Relaxed crystal structures

OsO(PO4) (C2/c), relaxed in r2SCAN:
{"group": "C2/c", "cell": {"a": 6.7, "b": 8.056, "c": 7.122, "beta": 116.27}, "sites": [["Os", "4b", 0, 0.5, 0], ["P", "4e", 0, 0.1709, 0.25], ["O", "8f", 0.1851, 0.0588, 0.4031], ["O", "8f", 0.0911, 0.2771, 0.1254], ["O", "4e", 0, 0.5672, 0.25]]}

TcP2O7 (I-42d), relaxed in r2SCAN:
{"group": "I-42d", "cell": {"a": 11.298, "c": 3.876}, "sites": [["Tc", "4a", 0, 0, 0], ["O", "4b", 0, 0, 0.5], ["P", "8d", 0.1585, 0.25, 0.125], ["O", "8d", 0.6859, 0.25, 0.125], ["O", "16e", 0.0911, 0.1551, 0.9479]]}

LiTcO(PO4) (Cmme), relaxed in r2SCAN:
{"group": "Cmme", "cell": {"a": 9.051, "b": 9.529, "c": 3.924}, "sites": [["Li", "4c", 0, 0, 0], ["Tc", "4g", 0, 0.25, 0.3215], ["P", "4b", 0.25, 0, 0.5], ["O", "4g", 0, 0.25, 0.8105], ["O", "16o", 0.1509, 0.0926, 0.2769]]}

KTcO(PO4) (C2/m), relaxed in r2SCAN:
{"group": "C2/m", "cell": {"a": 9.683, "b": 5.55, "c": 8.812, "beta": 123.12}, "sites": [["K", "4i", 0.596, 0, 0.3598], ["Tc", "4i", 0.1395, 0, 0.1295], ["P", "4i", 0.8633, 0, 0.228], ["O", "4g", 0, 0.2652, 0], ["O", "4i", 0.2338, 0, 0.9802], ["O", "4i", 0.0513, 0, 0.3014], ["O", "8j", 0.3218, 0.2709, 0.2958]]}

KTcO(PO4) (C2/m), no spin, relaxed in r2SCAN:
{"group": "C2/m", "cell": {"a": 9.659, "b": 5.546, "c": 8.821, "beta": 123.7}, "sites": [["K", "4i", 0.5965, 0, 0.3625], ["Tc", "4i", 0.1325, 0, 0.124], ["P", "4i", 0.8607, 0, 0.2266], ["O", "4g", 0, 0.2703, 0], ["O", "4i", 0.2348, 0, 0.9827], ["O", "4i", 0.0502, 0, 0.301], ["O", "8j", 0.3189, 0.2705, 0.2936]]}

KTcO(PO4) (Cm), relaxed in r2SCAN:
{"group": "Cm", "cell": {"a": 9.04, "b": 5.752, "c": 9.821, "beta": 109.85}, "sites": [["K", "2a", 0.838, 0, 0.135], ["K", "2a", 0.1973, 0, 0.8483], ["Tc", "4b", 0.2445, 0.2761, 0.4983], ["P", "2a", 0.4311, 0, 0.2928], ["P", "2a", 0.5453, 0, 0.712], ["O", "2a", 0.8302, 0, 0.4002], ["O", "2a", 0.175, 0, 0.567], ["O", "2a", 0.3294, 0, 0.3993], ["O", "2a", 0.6534, 0, 0.6103], ["O", "4b", 0.0387, 0.2846, 0.3292], ["O", "4b", 0.9486, 0.2745, 0.6743], ["O", "2a", 0.322, 0, 0.1391], ["O", "2a", 0.6535, 0, 0.866]]}
